Relaxed structures from a DFT study of these cases:
- a single Co adatom on monolayer WSe2
- a 2-atom Co cluster on monolayer WSe2
- a 3-atom Co cluster on monolayer WSe2
- a 4-atom Co cluster on monolayer WSe2
- a 5-atom Co cluster on monolayer WSe2
- a 6-atom Co cluster on monolayer WSe2

They can include metastable forms and reference structures, such as a clean host or a free molecule. Learned potentials proposed many of the starting structures, and made any amorphous part.

A slab (Co3Se32W16, net moment 5 μB), relaxed in rev-vdW-DF2:
51
Lattice="13.2181 0 0 6.609 11.4472 0 0 0 21.8338" pbc="T T F"
Se 1.667 0.948 1.993
Se 4.987 0.936 2.037
Se 8.23 0.94 2.018
Se 11.566 0.952 1.972
Se 3.318 3.805 1.994
Se 6.596 3.821 1.973
Se 9.914 3.812 1.958
Se 13.227 3.81 1.978
Se 4.955 6.688 1.985
Se 8.25 6.684 1.972
Se 11.569 6.68 1.958
Se 14.872 6.679 1.972
Se 6.6 9.535 1.985
Se 9.902 9.547 1.973
Se 16.526 9.537 1.996
Se 13.215 9.573 2.018
W 8.249 2.894 3.645
W 9.913 5.724 3.636
W 13.217 5.726 3.65
W 11.531 8.58 3.645
W 9.924 0 3.659
W 1.657 2.859 3.668
W 4.982 2.871 3.682
W 11.564 2.861 3.652
W 3.305 5.727 3.661
W 6.605 5.725 3.663
W 4.963 8.582 3.682
W 8.258 8.588 3.663
W 14.875 8.577 3.66
W 6.607 11.445 3.661
W 9.917 11.42 3.682
W 13.223 11.444 3.747
Se 1.644 0.948 5.346
Se 11.577 0.96 5.341
Se 3.305 3.825 5.347
Se 9.917 3.834 5.326
Se 13.213 3.82 5.334
Se 8.267 6.674 5.332
Se 11.552 6.665 5.325
Se 14.869 6.665 5.341
Se 4.892 0.991 5.444
Se 8.366 1.041 5.41
Se 6.622 3.829 5.361
Se 4.959 6.67 5.352
Se 13.194 9.406 5.41
Se 6.617 9.542 5.352
Se 9.909 9.521 5.361
Se 16.501 9.552 5.361
Co 13.283 11.41 6.465
Co 15.177 10.341 7.386
Co 13.647 11.191 8.611

A slab (Co4Se32W16, net moment 6 μB), relaxed in r2SCAN+rVV10:
52
Lattice="13.1976 0 0 6.5988 11.4295 0 0 0 21.8" pbc="T T F"
Se 1.651 0.94 1.972
Se 4.949 0.963 1.999
Se 8.24 0.961 1.993
Se 11.55 0.959 1.979
Se 3.307 3.808 1.999
Se 6.591 3.806 2.008
Se 9.889 3.814 1.995
Se 13.189 3.834 2.013
Se 4.956 6.666 1.984
Se 8.26 6.659 2.01
Se 11.563 6.658 2.035
Se 14.825 6.663 2.024
Se 6.607 9.517 1.992
Se 9.911 9.508 2.006
Se 13.178 9.537 1.986
Se 16.503 9.53 1.97
W 0.002 -0.001 3.647
W 9.898 0.002 3.641
W 1.655 2.837 3.634
W 3.317 5.71 3.65
W 14.833 8.622 3.635
W 18.143 8.569 3.649
W 3.3 0 3.653
W 6.591 0.003 3.663
W 4.945 2.851 3.682
W 8.246 2.86 3.668
W 11.521 2.858 3.651
W 6.595 5.712 3.665
W 9.9 5.689 3.678
W 13.191 5.705 3.706
W 8.251 8.567 3.666
W 11.572 8.579 3.68
Se 1.654 0.941 5.314
Se 4.945 0.945 5.333
Se 8.252 0.95 5.318
Se 11.541 0.944 5.308
Se 3.26 3.818 5.343
Se 6.6 3.81 5.335
Se 9.897 3.798 5.346
Se 4.953 6.671 5.323
Se 8.244 6.662 5.329
Se 14.945 6.758 5.339
Se 6.593 9.526 5.315
Se 9.898 9.535 5.325
Se 13.209 9.539 5.34
Se 16.5 9.542 5.307
Se 13.21 3.69 5.388
Se 11.496 6.692 5.415
Co 13.279 5.678 6.383
Co 14.978 4.189 7.279
Co 14.998 6.464 7.783
Co 13.309 5.192 8.639

A slab (Co4Se32W16, net moment 6 μB), relaxed in r2SCAN+rVV10:
52
Lattice="13.1976 0 0 6.5988 11.4295 0 0 0 21.8" pbc="T T F"
Se 4.941 0.936 2.014
Se 1.661 0.958 2.013
Se 8.243 0.957 1.974
Se 11.522 0.97 1.955
Se 3.288 3.816 2.013
Se 6.611 3.815 1.975
Se 9.909 3.825 2.006
Se 13.207 3.821 2.024
Se 4.949 6.661 1.974
Se 8.27 6.674 2.006
Se 11.561 6.671 2.035
Se 14.833 6.654 2.006
Se 6.604 9.493 1.957
Se 9.908 9.532 2.027
Se 13.182 9.517 2.003
Se 16.487 9.518 1.977
W 9.89 0.002 3.635
W 4.967 2.866 3.635
W 6.601 5.718 3.647
W 4.948 8.565 3.635
W 19.734 11.395 3.603
W 11.551 2.844 3.664
W 8.251 2.856 3.651
W 14.841 2.87 3.673
W 9.904 5.718 3.685
W 13.21 5.714 3.703
W 16.505 5.742 3.662
W 8.238 8.582 3.67
W 11.556 8.584 3.696
W 14.843 8.569 3.655
W 9.901 11.42 3.682
W 13.223 11.422 3.656
Se 1.503 0.875 5.304
Se 11.529 0.933 5.307
Se 8.265 0.951 5.316
Se 6.614 3.821 5.311
Se 9.897 3.798 5.327
Se 4.962 6.684 5.316
Se 8.237 6.67 5.327
Se 14.865 6.685 5.344
Se 6.571 9.521 5.309
Se 13.22 9.531 5.341
Se 16.498 9.524 5.3
Se 5.03 0.988 5.373
Se 13.169 3.805 5.401
Se 3.373 3.854 5.357
Se 11.551 6.673 5.357
Se 9.887 9.499 5.402
Co 3.231 0.164 6.513
Co 1.758 2.719 6.516
Co 3.973 2.316 7.235
Co 2.327 1.348 8.371

A slab (Co4Se32W16, net moment 6 μB), relaxed in r2SCAN+rVV10:
52
Lattice="13.1976 0 0 6.5988 11.4295 0 0 0 21.8" pbc="T T F"
Se 1.672 0.929 1.946
Se 8.226 0.928 1.945
Se 11.548 0.952 1.932
Se 9.908 3.84 1.947
Se 13.188 3.84 1.946
Se 6.629 9.518 1.947
Se 16.465 9.517 1.946
Se 4.95 0.987 2.046
Se 3.318 3.821 2.037
Se 6.583 3.821 2.038
Se 4.951 6.648 2.038
Se 8.22 6.65 2.044
Se 11.548 6.674 2.03
Se 14.878 6.651 2.046
Se 9.905 9.522 2.03
Se 13.192 9.521 2.029
W 0.002 0 3.603
W 8.314 2.815 3.601
W 14.78 2.819 3.6
W 11.548 2.859 3.603
W 18.143 8.65 3.601
W 16.493 11.427 3.603
W 3.283 0.011 3.68
W 6.615 0.008 3.679
W 4.95 2.879 3.72
W 3.319 5.704 3.72
W 6.58 5.704 3.72
W 9.895 5.696 3.68
W 13.199 5.695 3.679
W 8.231 8.579 3.678
W 11.548 8.572 3.698
W 14.862 8.582 3.68
Se 1.602 0.943 5.303
Se 8.298 0.938 5.306
Se 11.548 0.952 5.257
Se 9.931 3.773 5.302
Se 13.165 3.773 5.303
Se 11.549 6.651 5.344
Se 9.884 9.532 5.343
Se 13.211 9.533 5.347
Se 6.584 9.572 5.301
Se 16.51 9.574 5.306
Se 4.95 0.94 5.394
Se 3.113 3.702 5.372
Se 6.79 3.699 5.375
Se 8.259 6.675 5.394
Se 14.836 6.674 5.394
Se 4.949 6.888 5.375
Co 4.95 3.235 6.543
Co 3.627 5.527 6.543
Co 6.276 5.528 6.537
Co 4.954 4.766 8.271

A slab (Co4Se32W16, net moment 8 μB), relaxed in r2SCAN+rVV10:
52
Lattice="13.1976 0 0 6.5988 11.4295 0 0 0 21.8" pbc="T T F"
Se 4.927 0.939 2.043
Se 1.675 0.952 2.006
Se 8.232 0.951 2.01
Se 11.539 0.955 1.983
Se 3.312 3.815 1.991
Se 6.582 3.8 2.011
Se 9.888 3.807 1.993
Se 13.2 3.805 1.978
Se 4.951 6.675 2.001
Se 8.242 6.658 1.981
Se 11.546 6.66 1.966
Se 14.861 6.672 1.986
Se 6.592 9.526 1.997
Se 13.22 9.538 1.982
Se 16.508 9.522 1.996
Se 9.905 9.559 2.026
W 13.202 0.011 3.639
W 1.662 2.878 3.649
W 9.899 5.718 3.649
W 13.201 5.715 3.636
W 8.235 8.555 3.642
W 11.598 8.557 3.63
W 3.278 0.024 3.721
W 4.921 2.862 3.681
W 8.243 2.858 3.67
W 11.547 2.859 3.65
W 3.302 5.716 3.662
W 6.593 5.716 3.662
W 14.856 8.575 3.659
W 18.144 8.572 3.677
W 13.193 11.406 3.683
W 16.495 11.425 3.659
Se 8.255 0.95 5.331
Se 11.541 0.954 5.311
Se 3.285 3.822 5.346
Se 6.593 3.814 5.333
Se 9.903 3.814 5.321
Se 13.195 3.825 5.306
Se 4.946 6.667 5.338
Se 8.242 6.664 5.329
Se 11.566 6.656 5.31
Se 14.844 6.665 5.315
Se 9.941 9.395 5.337
Se 6.627 9.548 5.336
Se 13.207 9.505 5.339
Se 16.495 9.527 5.333
Se 1.546 1.016 5.39
Se 4.984 0.966 5.412
Co 9.775 11.355 6.499
Co 7.753 10.051 7.445
Co 8.174 7.767 7.552
Co 9.856 9.472 7.847

A slab (Co4Se32W16, net moment 8 μB), relaxed in r2SCAN+rVV10:
52
Lattice="13.1976 0 0 6.5988 11.4295 0 0 0 21.8" pbc="T T F"
Se 4.953 0.949 2.015
Se 1.646 0.952 2.007
Se 8.251 0.952 2.003
Se 11.542 0.956 2
Se 3.297 3.821 1.98
Se 6.605 3.81 1.994
Se 9.9 3.808 2.008
Se 13.195 3.81 1.996
Se 4.951 6.671 1.993
Se 8.248 6.663 1.998
Se 11.552 6.662 2.002
Se 14.842 6.672 1.996
Se 6.598 9.523 1.994
Se 9.9 9.518 1.999
Se 13.199 9.525 1.995
Se 16.495 9.528 2
W 4.938 2.877 3.646
W 9.897 0.002 3.669
W 8.249 2.854 3.669
W 11.553 2.855 3.671
W 14.854 2.877 3.654
W 6.597 5.713 3.662
W 9.899 5.717 3.668
W 13.202 5.711 3.667
W 16.495 5.723 3.653
W 8.243 8.565 3.661
W 11.558 8.567 3.663
W 14.846 8.576 3.663
W 18.146 8.574 3.661
W 9.897 11.416 3.667
W 13.212 11.418 3.671
W 19.778 11.422 3.661
Se 1.63 0.951 5.327
Se 4.954 0.958 5.335
Se 8.252 0.953 5.339
Se 11.544 0.952 5.338
Se 3.296 3.819 5.326
Se 6.59 3.808 5.326
Se 9.9 3.811 5.333
Se 13.212 3.808 5.341
Se 4.947 6.669 5.326
Se 8.244 6.663 5.332
Se 11.553 6.663 5.333
Se 14.851 6.671 5.33
Se 6.595 9.521 5.333
Se 9.904 9.513 5.327
Se 13.201 9.522 5.342
Se 16.497 9.523 5.331
Co 4.226 1.202 7.537
Co 10.026 10.458 7.515
Co 2.767 3.152 7.598
Co 1.983 0.975 7.679

A slab (Co4Se32W16, net moment 6 μB), relaxed in r2SCAN+rVV10:
52
Lattice="13.1976 0 0 6.5988 11.4295 0 0 0 21.8" pbc="T T F"
Se 1.635 0.966 1.999
Se 4.958 0.96 1.962
Se 8.26 0.959 1.988
Se 11.556 0.952 1.999
Se 3.281 3.809 2.003
Se 6.601 3.821 1.99
Se 9.902 3.817 1.999
Se 13.206 3.814 2.018
Se 11.552 6.647 1.999
Se 4.934 6.658 1.986
Se 8.242 6.69 2.021
Se 14.837 6.652 2.003
Se 6.616 9.508 2.021
Se 9.875 9.511 1.992
Se 13.209 9.528 1.963
Se 16.508 9.52 1.99
W 3.304 0.021 3.62
W 6.6 0.001 3.638
W 4.947 2.857 3.647
W 11.568 8.566 3.62
W 14.846 8.57 3.647
W 0.009 0.001 3.665
W 8.25 2.863 3.658
W 11.551 2.859 3.669
W 14.846 2.858 3.689
W 6.564 5.728 3.658
W 9.904 5.722 3.665
W 13.197 5.713 3.689
W 16.493 5.713 3.671
W 4.943 8.535 3.657
W 8.254 8.575 3.697
W 16.503 11.428 3.658
Se 4.954 0.957 5.301
Se 8.245 0.95 5.312
Se 11.546 0.954 5.327
Se 3.31 3.808 5.333
Se 6.588 3.806 5.314
Se 9.898 3.808 5.327
Se 13.193 3.807 5.35
Se 4.938 6.661 5.348
Se 14.851 6.677 5.333
Se 13.204 9.527 5.301
Se 16.489 9.517 5.314
Se 1.667 0.909 5.353
Se 8.236 6.582 5.403
Se 11.518 6.704 5.353
Se 6.519 9.556 5.403
Se 10.012 9.59 5.352
Co 8.303 8.604 6.366
Co 10.227 7.66 7.291
Co 8.449 10.741 7.291
Co 8.671 8.816 8.628

A slab (Co4Se32W16, net moment 6 μB), relaxed in r2SCAN+rVV10:
52
Lattice="13.1976 0 0 6.5988 11.4295 0 0 0 21.8" pbc="T T F"
Se 1.651 0.945 1.978
Se 4.949 0.962 2.001
Se 8.239 0.96 1.994
Se 11.549 0.957 1.98
Se 3.306 3.806 2
Se 6.591 3.805 2.008
Se 9.887 3.815 1.994
Se 13.186 3.829 2.009
Se 4.958 6.668 1.982
Se 8.261 6.659 2.009
Se 11.559 6.656 2.027
Se 14.825 6.66 2.015
Se 6.607 9.519 1.993
Se 9.908 9.514 2.005
Se 13.18 9.536 1.983
Se 16.501 9.527 1.972
W 9.898 0.001 3.642
W 1.652 2.846 3.64
W 3.318 5.714 3.647
W 14.834 8.613 3.636
W 0.002 0.002 3.65
W 3.301 0.002 3.657
W 6.595 0.001 3.665
W 4.949 2.852 3.683
W 8.247 2.86 3.669
W 11.518 2.858 3.652
W 6.596 5.713 3.665
W 9.905 5.689 3.679
W 13.191 5.708 3.691
W 4.947 8.57 3.651
W 8.252 8.568 3.666
W 11.571 8.578 3.673
Se 1.651 0.946 5.316
Se 4.947 0.945 5.335
Se 8.252 0.949 5.32
Se 11.538 0.944 5.31
Se 3.265 3.824 5.343
Se 6.601 3.811 5.337
Se 9.896 3.797 5.349
Se 4.953 6.671 5.324
Se 8.245 6.662 5.33
Se 14.943 6.748 5.341
Se 6.595 9.527 5.317
Se 9.901 9.53 5.325
Se 13.207 9.533 5.34
Se 16.497 9.538 5.308
Se 13.196 3.695 5.385
Se 11.503 6.694 5.414
Co 13.282 5.678 6.36
Co 15.057 4.378 7.308
Co 14.875 6.678 7.824
Co 13.305 5.218 8.633

A slab (Co4Se32W16, net moment 6 μB), relaxed in r2SCAN+rVV10:
52
Lattice="13.1976 0 0 6.5988 11.4295 0 0 0 21.8" pbc="T T F"
Se 4.852 1.003 1.818
Se 14.842 6.559 1.818
Se 11.581 0.971 1.932
Se 3.297 3.809 1.898
Se 6.624 3.82 1.894
Se 9.915 3.814 1.935
Se 4.971 6.684 1.894
Se 8.293 6.692 1.917
Se 11.591 6.676 1.95
Se 6.611 9.537 1.935
Se 1.664 0.944 1.971
Se 8.299 0.956 1.965
Se 13.198 3.825 1.971
Se 9.93 9.557 1.953
Se 16.524 9.565 1.965
Se 13.215 9.535 2.152
W 13.2 0.014 3.621
W 6.439 0.274 3.573
W 1.667 2.867 3.607
W 4.952 2.878 3.554
W 8.251 2.88 3.585
W 11.561 2.852 3.621
W 3.318 5.707 3.554
W 6.618 5.726 3.557
W 9.927 5.718 3.592
W 15.003 8.297 3.574
W 4.97 8.563 3.585
W 8.265 8.594 3.591
W 3.33 0.035 3.655
W 10.012 0.065 3.681
W 13.241 5.723 3.653
W 11.454 8.513 3.684
Co 14.514 10.286 4.562
Se 3.332 3.829 5.235
Se 6.6 3.845 5.228
Se 4.98 6.651 5.228
Se 8.251 6.669 5.235
Se 1.65 0.973 5.287
Se 11.626 0.997 5.335
Se 9.893 3.819 5.261
Se 13.215 3.799 5.286
Se 6.605 9.515 5.261
Se 8.29 1.026 5.373
Se 4.865 1.107 5.394
Se 14.937 6.518 5.392
Se 11.524 6.599 5.362
Co 13.316 8.267 5.419
Se 9.828 9.535 5.361
Se 16.581 9.522 5.372
Co 12.162 10.259 5.409
Co 14.301 10.177 6.813
Se 12.531 9.149 7.637

A slab (Co4Se32W16, net moment 6 μB), relaxed in PBEsol:
52
Lattice="13.0828 0 0 6.5414 11.33 0 0 0 21.6103" pbc="T T F"
Se 11.453 0.942 1.936
Se 3.284 3.771 1.943
Se 13.081 3.768 1.918
Se 4.918 6.6 1.941
Se 11.44 6.592 1.912
Se 14.731 6.601 1.919
Se 16.361 9.447 1.92
Se 13.095 9.456 1.909
Se 1.66 0.933 1.993
Se 4.876 0.934 1.995
Se 8.162 0.95 1.957
Se 6.532 3.781 1.975
Se 9.799 3.787 1.958
Se 8.171 6.64 1.996
Se 6.565 9.428 1.992
Se 9.785 9.455 2.014
W 13.065 0.013 3.628
W 4.89 2.839 3.65
W 8.171 2.836 3.637
W 11.452 2.832 3.609
W 14.718 2.871 3.613
W 3.277 5.662 3.613
W 6.527 5.676 3.649
W 9.831 5.683 3.631
W 13.084 5.66 3.588
W 11.508 8.465 3.582
W 14.723 8.498 3.586
W 17.959 8.477 3.612
W 13.078 11.304 3.629
W 16.355 11.327 3.609
W 3.265 0.009 3.691
W 8.164 8.497 3.693
Se 8.183 0.932 5.291
Se 11.424 0.958 5.297
Se 3.258 3.798 5.309
Se 6.538 3.779 5.314
Se 9.826 3.776 5.291
Se 13.075 3.802 5.281
Se 4.882 6.609 5.31
Se 11.486 6.598 5.286
Se 14.715 6.611 5.261
Se 13.114 9.415 5.286
Se 16.329 9.435 5.279
Se 1.554 1.046 5.367
Se 4.973 0.975 5.388
Se 8.182 6.536 5.388
Se 9.97 9.352 5.358
Se 6.413 9.461 5.369
Co 8.201 8.581 6.427
Co 9.747 11.274 6.428
Co 7.492 10.785 7.033
Co 9.083 9.842 8.098

A slab (Co4Se32W16, net moment 6 μB), relaxed in rev-vdW-DF2:
52
Lattice="13.2181 0 0 6.609 11.4472 0 0 0 21.8338" pbc="T T F"
Se 11.562 6.657 1.937
Se 13.233 9.553 1.937
Se 1.674 0.944 2.021
Se 4.93 0.945 2.025
Se 8.247 0.961 1.985
Se 11.567 0.953 1.959
Se 3.315 3.812 1.977
Se 6.599 3.822 2.004
Se 9.9 3.825 1.986
Se 13.22 3.806 1.952
Se 4.966 6.67 1.978
Se 8.255 6.705 2.024
Se 14.884 6.67 1.954
Se 6.629 9.524 2.021
Se 16.532 9.543 1.951
Se 9.89 9.554 2.042
W 11.569 2.861 3.646
W 13.219 5.718 3.629
W 11.629 8.548 3.614
W 14.876 8.588 3.628
W 16.525 11.444 3.646
W 3.299 0.013 3.728
W 13.196 0.012 3.659
W 4.94 2.869 3.687
W 8.255 2.866 3.673
W 14.871 2.895 3.656
W 3.309 5.72 3.657
W 6.594 5.735 3.688
W 9.933 5.741 3.666
W 8.249 8.584 3.727
W 18.146 8.569 3.656
W 13.213 11.422 3.665
Se 8.268 0.943 5.335
Se 11.541 0.968 5.338
Se 9.926 3.815 5.335
Se 13.21 3.838 5.328
Se 11.601 6.667 5.332
Se 14.866 6.68 5.312
Se 13.245 9.514 5.329
Se 16.499 9.536 5.328
Se 1.565 1.034 5.416
Se 5.023 0.985 5.432
Se 3.292 3.833 5.36
Se 6.605 3.818 5.36
Se 8.267 6.606 5.432
Se 4.935 6.679 5.36
Se 10.069 9.45 5.388
Se 6.496 9.575 5.415
Co 8.291 8.666 6.503
Co 9.86 11.378 6.503
Co 7.625 10.855 7.206
Co 9.28 9.918 8.195

A slab (Co4Se32W16, net moment 6 μB), relaxed in PBEsol:
52
Lattice="13.0828 0 0 6.5414 11.33 0 0 0 21.6103" pbc="T T F"
Se 1.637 0.935 1.935
Se 11.449 0.949 1.942
Se 4.912 6.609 1.941
Se 16.358 9.445 1.931
Se 13.068 9.45 1.944
Se 4.906 0.949 1.952
Se 8.17 0.952 1.952
Se 3.28 3.774 1.95
Se 6.537 3.772 1.962
Se 9.807 3.784 1.955
Se 13.078 3.799 1.981
Se 8.187 6.599 1.968
Se 11.457 6.599 1.99
Se 14.689 6.601 1.99
Se 6.547 9.436 1.953
Se 9.821 9.431 1.962
W 0.003 0.002 3.618
W 3.271 0.002 3.621
W 6.536 0.001 3.628
W 9.813 -0.001 3.611
W 1.653 2.815 3.607
W 4.902 2.824 3.639
W 8.178 2.836 3.634
W 11.425 2.83 3.625
W 9.816 5.645 3.65
W 3.287 5.655 3.614
W 6.535 5.662 3.63
W 8.18 8.493 3.632
W 11.467 8.505 3.643
W 14.711 8.543 3.611
W 17.983 8.495 3.618
W 13.063 5.66 3.675
Se 1.641 0.935 5.294
Se 4.904 0.939 5.305
Se 8.18 0.941 5.293
Se 11.439 0.932 5.289
Se 3.248 3.791 5.33
Se 6.541 3.773 5.306
Se 9.81 3.764 5.324
Se 4.905 6.612 5.301
Se 8.165 6.605 5.305
Se 14.816 6.692 5.321
Se 6.536 9.443 5.292
Se 9.811 9.452 5.3
Se 13.091 9.455 5.315
Se 16.358 9.458 5.291
Se 13.095 3.66 5.359
Se 11.384 6.65 5.385
Co 13.147 5.642 6.389
Co 14.8 4.042 7.134
Co 15.038 6.202 7.622
Co 13.472 5.084 8.585

A slab (Co4Se32W16, net moment 6 μB), relaxed in rev-vdW-DF2:
52
Lattice="13.2181 0 0 6.609 11.4472 0 0 0 21.8338" pbc="T T F"
Se 1.654 0.943 1.963
Se 4.957 0.962 1.984
Se 8.254 0.963 1.982
Se 11.568 0.958 1.969
Se 3.313 3.812 1.983
Se 6.603 3.81 1.994
Se 9.907 3.821 1.983
Se 13.213 3.837 2.007
Se 4.962 6.678 1.972
Se 8.271 6.668 1.996
Se 11.578 6.668 2.019
Se 14.842 6.671 2.02
Se 6.614 9.533 1.982
Se 9.923 9.529 1.991
Se 16.527 9.543 1.961
Se 13.203 9.55 1.973
W 9.915 0.001 3.648
W 1.666 2.842 3.643
W 14.862 8.632 3.649
W 0.002 0.001 3.655
W 3.305 0.001 3.659
W 6.604 0.002 3.667
W 4.953 2.854 3.682
W 8.262 2.866 3.673
W 11.542 2.859 3.659
W 3.321 5.716 3.654
W 6.604 5.721 3.668
W 9.917 5.703 3.684
W 13.201 5.716 3.711
W 8.264 8.581 3.669
W 11.586 8.594 3.679
W 18.169 8.583 3.657
Se 1.657 0.943 5.338
Se 11.558 0.944 5.334
Se 8.265 0.952 5.34
Se 4.959 6.679 5.346
Se 6.605 9.54 5.338
Se 9.913 9.548 5.346
Se 16.526 9.557 5.336
Se 4.954 0.948 5.354
Se 13.231 3.697 5.402
Se 3.273 3.829 5.374
Se 6.609 3.814 5.355
Se 9.913 3.804 5.369
Se 8.252 6.673 5.351
Se 11.507 6.715 5.428
Se 14.968 6.762 5.37
Se 13.225 9.553 5.362
Co 13.289 5.694 6.445
Co 14.988 4.139 7.265
Co 15.139 6.311 7.755
Co 13.537 5.169 8.674

A slab (Co5Se32W16, net moment 11 μB), relaxed in r2SCAN+rVV10:
53
Lattice="13.1976 0 0 6.5988 11.4295 0 0 0 21.8" pbc="T T F"
Se 1.65 0.945 1.997
Se 4.95 0.948 1.991
Se 8.257 0.962 2.013
Se 11.55 0.969 2.015
Se 3.294 3.795 1.979
Se 6.606 3.786 1.977
Se 9.897 3.832 2.04
Se 13.192 3.8 1.992
Se 4.938 6.673 1.973
Se 8.274 6.654 2.02
Se 11.534 6.659 2.024
Se 14.837 6.672 1.979
Se 6.593 9.536 1.976
Se 9.913 9.531 1.982
Se 13.196 9.523 2.003
Se 16.502 9.534 2.005
W 6.565 5.683 3.623
W 16.481 5.705 3.632
W 8.247 8.612 3.634
W 6.596 0.005 3.663
W 9.903 0.009 3.676
W 1.646 2.853 3.656
W 4.948 2.854 3.65
W 8.235 2.867 3.682
W 11.56 2.874 3.683
W 9.916 5.711 3.72
W 13.212 5.694 3.651
W 4.964 8.57 3.653
W 11.533 8.576 3.666
W 14.849 8.565 3.659
W 6.602 11.426 3.665
W 9.903 11.428 3.659
Se 8.243 0.948 5.337
Se 1.656 0.955 5.327
Se 4.948 0.958 5.325
Se 11.559 0.953 5.339
Se 3.298 3.807 5.311
Se 6.579 3.817 5.332
Se 13.217 3.81 5.341
Se 4.932 6.65 5.303
Se 8.141 6.7 5.319
Se 14.86 6.66 5.315
Se 6.618 9.527 5.344
Se 9.886 9.515 5.346
Se 13.203 9.532 5.322
Se 16.506 9.518 5.324
Se 9.895 3.77 5.406
Se 11.634 6.696 5.373
Co 9.879 5.842 6.639
Co 5.657 7.019 7.593
Co 9.582 8.037 7.572
Co 7.287 8.721 7.649
Co 7.917 6.503 7.892

A slab (Co5Se32W16, net moment 9 μB), relaxed in r2SCAN+rVV10:
53
Lattice="13.1976 0 0 6.5988 11.4295 0 0 0 21.8" pbc="T T F"
Se 1.663 0.935 2.018
Se 4.938 0.941 2.019
Se 11.552 0.949 1.988
Se 8.26 0.953 1.971
Se 3.285 3.819 1.985
Se 6.609 3.822 1.97
Se 9.906 3.819 1.998
Se 13.198 3.813 1.997
Se 4.937 6.66 2.002
Se 8.25 6.676 1.997
Se 11.547 6.679 2.009
Se 14.852 6.669 2.01
Se 6.594 9.517 1.993
Se 9.891 9.549 2.033
Se 13.197 9.502 1.983
Se 16.486 9.514 2
W 9.899 -0.001 3.649
W 4.952 2.899 3.633
W 8.245 2.855 3.645
W 13.238 11.396 3.637
W 3.294 0.004 3.704
W 1.653 2.864 3.656
W 11.551 2.851 3.659
W 6.598 5.715 3.655
W 9.894 5.722 3.667
W 13.199 5.716 3.668
W 16.49 5.707 3.676
W 8.225 8.57 3.669
W 11.56 8.585 3.675
W 14.835 8.57 3.673
W 18.141 8.567 3.661
W 19.78 11.407 3.656
Se 11.537 0.946 5.32
Se 5.087 1.023 5.298
Se 8.261 0.953 5.315
Se 3.303 3.776 5.346
Se 6.606 3.815 5.317
Se 9.894 3.805 5.315
Se 13.195 3.813 5.326
Se 4.95 6.667 5.327
Se 8.237 6.661 5.33
Se 11.551 6.667 5.332
Se 14.846 6.667 5.338
Se 6.583 9.52 5.336
Se 16.497 9.526 5.323
Se 1.577 0.986 5.373
Se 9.888 9.457 5.4
Se 13.188 9.54 5.358
Co 3.411 0.076 6.446
Co 3.12 2.311 7.385
Co 5.23 1.216 7.697
Co 11.546 10.328 7.769
Co 3.389 0.421 8.796

A slab (Co5Se32W16, net moment 9 μB), relaxed in r2SCAN+rVV10:
53
Lattice="13.1976 0 0 6.5988 11.4295 0 0 0 21.8" pbc="T T F"
Se 1.667 0.944 2.019
Se 8.258 0.959 1.97
Se 11.558 0.95 1.978
Se 3.326 3.811 2.018
Se 6.578 3.798 2.025
Se 9.888 3.812 1.991
Se 13.198 3.812 1.97
Se 4.95 6.669 1.993
Se 8.239 6.669 2.001
Se 11.542 6.673 1.99
Se 14.851 6.664 1.974
Se 6.601 9.525 1.99
Se 9.897 9.54 2.019
Se 13.197 9.518 1.974
Se 16.506 9.519 1.981
Se 4.932 0.96 2.053
W 9.902 -0.001 3.64
W 11.548 2.855 3.642
W 14.844 2.875 3.639
W 13.2 5.716 3.642
W 14.848 8.567 3.641
W 13.246 11.407 3.644
W 8.251 2.836 3.66
W 4.936 2.869 3.704
W 6.58 5.723 3.666
W 9.894 5.716 3.657
W 16.492 5.738 3.661
W 4.952 8.574 3.659
W 8.232 8.579 3.665
W 11.563 8.576 3.659
W 9.878 11.418 3.702
W 19.783 11.417 3.662
Se 8.277 0.939 5.324
Se 11.534 0.954 5.311
Se 9.909 3.806 5.313
Se 13.183 3.82 5.304
Se 4.941 6.678 5.334
Se 8.243 6.668 5.323
Se 11.557 6.66 5.314
Se 14.836 6.682 5.317
Se 6.591 9.526 5.337
Se 13.221 9.508 5.321
Se 16.495 9.526 5.308
Se 5.062 0.873 5.387
Se 1.567 1.013 5.379
Se 6.659 3.841 5.375
Se 3.202 3.86 5.402
Se 9.899 9.455 5.368
Co 3.275 0.03 6.515
Co 4.909 2.842 6.495
Co 2.849 2.179 7.467
Co 4.758 1.272 8.201
Co 2.763 0.114 8.692

A slab (Co5Se32W16, net moment 11 μB), relaxed in r2SCAN+rVV10:
53
Lattice="13.1976 0 0 6.5988 11.4295 0 0 0 21.8" pbc="T T F"
Se 1.65 0.963 1.997
Se 4.952 0.958 2.002
Se 8.249 0.952 1.989
Se 11.544 0.959 2.002
Se 3.291 3.811 2.007
Se 6.6 3.815 1.998
Se 9.898 3.816 1.999
Se 13.205 3.81 2.007
Se 4.944 6.66 2.002
Se 8.247 6.663 1.991
Se 11.552 6.661 2.002
Se 14.85 6.665 2.001
Se 6.591 9.517 1.99
Se 9.906 9.517 1.991
Se 13.201 9.521 1.996
Se 16.494 9.521 1.996
W 8.248 8.572 3.647
W 6.606 11.42 3.648
W 9.891 11.421 3.648
W 1.649 2.856 3.685
W 4.949 2.875 3.663
W 8.249 2.855 3.663
W 11.548 2.876 3.664
W 6.599 5.719 3.666
W 9.897 5.72 3.666
W 13.204 5.716 3.67
W 16.492 5.715 3.673
W 11.557 8.566 3.664
W 14.848 8.568 3.666
W 18.138 8.566 3.664
W 13.211 11.424 3.658
W 16.483 11.424 3.659
Se 4.951 0.957 5.305
Se 8.248 0.954 5.334
Se 11.546 0.957 5.305
Se 3.303 3.811 5.347
Se 6.605 3.815 5.332
Se 9.892 3.816 5.332
Se 13.195 3.815 5.346
Se 4.949 6.666 5.336
Se 8.248 6.68 5.331
Se 11.549 6.664 5.335
Se 14.847 6.67 5.342
Se 6.598 9.517 5.333
Se 9.898 9.517 5.332
Se 13.201 9.523 5.334
Se 16.494 9.523 5.335
Se 1.649 0.941 5.353
Co 4.017 0.484 7.491
Co 12.479 0.487 7.491
Co 7.03 9.913 7.648
Co 9.462 9.913 7.645
Co 1.649 0.456 7.803
